Relaxed structures: Pm-3m ZrRh3(100) on Im-3m W(100)

5 cells of ZrRh3(100) on 8 of W(100), with [02-1] along [01-1]; the film is strained by +1.9% and +1.9% in the plane and −1.8% along its normal. The learned potential PET-MAD placed the film on the substrate, for up to three pairs of terminations. DFT then relaxed up to 6 Å on each side of the interface, with the rest of the substrate held and the rest of the film rigid, and the same atoms of each slab alone.

The interface (45 Rh, 64 W and 15 Zr atoms), relaxed in r2SCAN+rVV10:
124
Lattice="6.3177 6.3177 0 -6.3177 6.3177 0 0 0 35.84" pbc="T T F"
W -1.573 1.579 6.75
W -4.732 4.738 6.75
W -1.573 4.738 6.75
W 1.586 4.738 6.75
W -4.732 7.897 6.75
W -1.573 7.897 6.75
W 1.586 7.897 6.75
W -1.573 11.055 6.75
W -3.156 3.159 8.145
W 0.002 3.159 8.145
W -6.315 6.318 8.145
W -3.156 6.318 8.145
W 0.002 6.318 8.145
W 3.161 6.318 8.145
W -3.156 9.477 8.145
W 0.002 9.477 8.145
W -1.579 1.579 9.796
W 1.58 1.579 9.796
W -4.738 4.738 9.796
W -1.579 4.738 9.796
W 1.58 4.738 9.796
W 4.739 4.738 9.796
W -1.579 7.897 9.796
W 1.58 7.897 9.796
W 0 0 11.339
W -3.159 3.159 11.339
W 0 3.159 11.339
W 3.159 3.159 11.339
W -3.159 6.318 11.339
W 0 6.318 11.339
W 3.159 6.318 11.339
W 0 9.476 11.339
W -1.572 1.575 12.921
W -4.733 4.734 12.925
W -1.575 4.744 12.925
W 1.573 4.743 12.921
W -4.742 7.892 12.925
W -1.585 7.901 12.925
W 1.584 7.904 12.921
W -1.584 11.049 12.921
W -3.127 3.164 14.512
W 0 3.159 14.515
W 3.127 3.154 14.513
W -3.159 6.318 14.511
W -0.004 6.35 14.512
W 3.159 6.318 14.493
W 0 9.477 14.515
W 0.005 12.604 14.512
W 1.529 1.539 16.083
W 4.688 4.692 16.065
W -1.529 4.78 16.083
W 1.534 4.789 16.065
W 4.785 7.847 16.065
W -1.62 7.948 16.083
W 1.63 7.944 16.065
W 1.621 11.006 16.083
W -3.159 6.318 17.648
W 3.16 6.318 17.606
W -2.881 3.128 17.661
W 0 3.161 17.726
W 2.882 3.191 17.661
W 0.032 6.593 17.661
W 0.001 9.477 17.727
W -0.031 12.359 17.661
Rh -4.297 4.584 19.147
Rh 4.414 4.665 19.117
Rh 1.508 5.064 19.117
Rh -1.426 5.179 19.145
Rh -4.892 7.458 19.146
Rh 4.812 7.574 19.116
Rh 1.903 7.971 19.116
Rh -2.015 8.051 19.142
Rh 0.002 3.161 20.149
Rh 0.001 9.48 20.15
Rh -3.155 6.321 21.266
Zr 3.162 6.321 21.317
Zr 2.152 2.508 21.456
Zr -2.144 3.815 21.458
Zr -0.649 7.329 21.455
Zr 0.658 11.627 21.458
Rh -0.674 1.22 21.598
Rh 0.682 5.101 21.599
Rh 1.945 8.802 21.597
Rh -1.937 10.157 21.6
Rh 0.004 3.161 23.328
Rh 0.004 9.479 23.327
Rh -3.821 4.467 23.392
Rh 2.509 4.453 23.399
Rh -1.301 5.655 23.392
Rh 5.03 5.667 23.399
Rh -5.008 6.986 23.392
Rh 1.295 6.974 23.399
Rh -2.489 8.174 23.391
Rh 3.816 8.187 23.399
Rh -0.626 1.266 25.316
Zr 1.897 2.53 25.298
Zr -1.894 3.794 25.298
Rh 0.638 5.057 25.316
Rh -3.153 6.32 25.316
Zr 3.16 6.321 25.298
Zr -0.63 7.584 25.298
Rh 1.901 8.847 25.316
Rh -1.889 10.111 25.316
Zr 0.633 11.375 25.298
Rh 0.003 3.16 27.251
Rh -3.788 4.424 27.251
Rh 2.531 4.424 27.252
Rh -1.259 5.687 27.252
Rh 5.057 5.688 27.251
Rh -5.05 6.951 27.252
Rh 1.266 6.951 27.251
Rh -2.524 8.214 27.251
Rh 3.795 8.214 27.252
Rh 0.004 9.478 27.252
Zr 1.897 2.53 29.045
Zr -1.894 3.794 29.045
Zr 3.16 6.321 29.045
Zr -0.63 7.584 29.045
Zr 0.633 11.375 29.045
Rh -0.625 1.264 29.124
Rh 0.639 5.055 29.124
Rh -3.152 6.318 29.124
Rh 1.902 8.845 29.124
Rh -1.888 10.109 29.124

The strained slab of Pm-3m ZrRh3(100) alone (45 Rh and 15 Zr atoms), relaxed in r2SCAN+rVV10:
60
Lattice="6.3177 6.3177 0 -6.3177 6.3177 0 0 0 23.04" pbc="T T F"
Rh 0.007 3.164 6.774
Rh -3.783 4.427 6.774
Rh 2.535 4.427 6.774
Rh -1.256 5.691 6.774
Rh 5.061 5.691 6.774
Rh -5.046 6.954 6.774
Rh 1.271 6.954 6.774
Rh -2.52 8.218 6.774
Rh 3.798 8.218 6.774
Rh 0.008 9.481 6.774
Rh -0.624 1.269 8.63
Zr 1.902 2.532 8.552
Zr -1.888 3.796 8.552
Rh 0.639 5.059 8.63
Rh -3.152 6.323 8.63
Zr 3.166 6.323 8.552
Zr -0.625 7.586 8.552
Rh 1.903 8.85 8.63
Rh -1.888 10.113 8.63
Zr 0.639 11.377 8.552
Rh 0.007 3.164 10.508
Rh -3.784 4.428 10.508
Rh 2.535 4.427 10.508
Rh -1.256 5.691 10.508
Rh 5.061 5.691 10.508
Rh -5.046 6.954 10.508
Rh 1.271 6.955 10.508
Rh -2.52 8.218 10.508
Rh 3.798 8.218 10.508
Rh 0.008 9.481 10.508
Rh -0.623 1.269 12.428
Zr 1.9 2.533 12.41
Zr -1.89 3.796 12.41
Rh 0.641 5.059 12.428
Rh -3.15 6.323 12.428
Zr 3.164 6.323 12.41
Zr -0.627 7.587 12.41
Rh 1.904 8.85 12.428
Rh -1.886 10.113 12.428
Zr 0.637 11.378 12.41
Rh 0.006 3.163 14.363
Rh -3.785 4.426 14.363
Rh 2.535 4.426 14.364
Rh -1.256 5.69 14.364
Rh 5.06 5.69 14.363
Rh -5.047 6.953 14.364
Rh 1.27 6.953 14.363
Rh -2.521 8.217 14.363
Rh 3.798 8.217 14.364
Rh 0.007 9.48 14.364
Rh -0.621 1.266 16.236
Zr 1.9 2.533 16.157
Zr -1.891 3.796 16.157
Rh 0.642 5.057 16.236
Rh -3.148 6.321 16.236
Zr 3.164 6.323 16.157
Zr -0.627 7.587 16.157
Rh 1.906 8.848 16.236
Rh -1.885 10.111 16.236
Zr 0.637 11.377 16.157
